Tetragonal Tl2PbF2I4 from first principles

Tl2PbF2I4 was derived from Cs2PbF2Cl4 (I4/mmm; itself a constructed crystal) by replacing Cl by I, then replacing Cs by Tl.

HSE06: hybrid DFT (VASP), gave the structure
r2SCAN: meta-GGA DFT (VASP), relaxed for itself
SevenNet-l3i5: machine-learned potential, relaxed for itself

Computing times, on virtual CPUs of a shared Intel Xeon server
Method | k-points | One run
HSE06 (VASP) | 2×2×2 | 5.2 min on 4 CPUs
r2SCAN (VASP) | 5×5×5 | 4.2 min on 6 CPUs
SCAN+rVV10 (VASP) | 5×5×5 | 12 min on 2 CPUs
mBJ (VASP) | 5×5×5 | 6.2 min on 1 CPU
r2SCANh (VASP) | 3×3×3 | 3.5 min on 16 CPUs
SevenNet-l3i5 | n/a | under 1 s on 1 CPU
One run is the wall time to compute the 9-atom cell from scratch, at fixed geometry with those k-points, plus any analysis of its bands, orbitals and charges, which differs between methods. Semilocal runs correct the energies, forces and stresses of HSE06 (VASP) for a coarse k-mesh, and a single run's time leaves them out.

Spin-orbit coupling is left out of the properties listed below, though the crystal holds I, Pb and Tl. The formation energy's elemental references include the I2 molecule. The HSE06 k-mesh is coarse, which can put its gap about 0.05 eV off.

{"space_group": "I4/mmm (No. 139)", "abc_angstrom": [8.202, 8.202, 9.366], "angles": [90, 90, 90], "sites": [["F", "4e", 0, 0, 0.2234], ["I", "8h", 0.2514, 0.2514, 0], ["Tl", "4d", 0, 0.5, 0.25], ["Pb", "2a", 0, 0, 0]]}

Tl has 8 I at 3.73 Å; Pb has 2 F at 2.09 and 4 I at 2.92 Å.

Band gap (eV): HSE06 gives 1.19, r2SCAN gives 0.43
Formation energy (eV/atom): HSE06 gives −0.963, r2SCAN gives −1.079, SevenNet-l3i5 gives −0.986
Volume per atom (Å³): HSE06 gives 35.01, r2SCAN gives 33.50, SevenNet-l3i5 gives 34.59
Harmonic-mean electron mass (m_e): HSE06 gives 0.366, r2SCAN gives 0.289
Harmonic-mean hole mass (m_e): HSE06 gives 0.93

In HSE06 the valence edge is mainly I p; the conduction edge is mainly I p and Pb s. mBJ in the program VASP disagrees on the harmonic-mean electron mass, giving 0.521 m_e. PBEsol in the program GPAW disagrees on the band gap, giving 0.00 eV.

At 0 K, SevenNet-l3i5 finds a vibration that is very soft or unstable.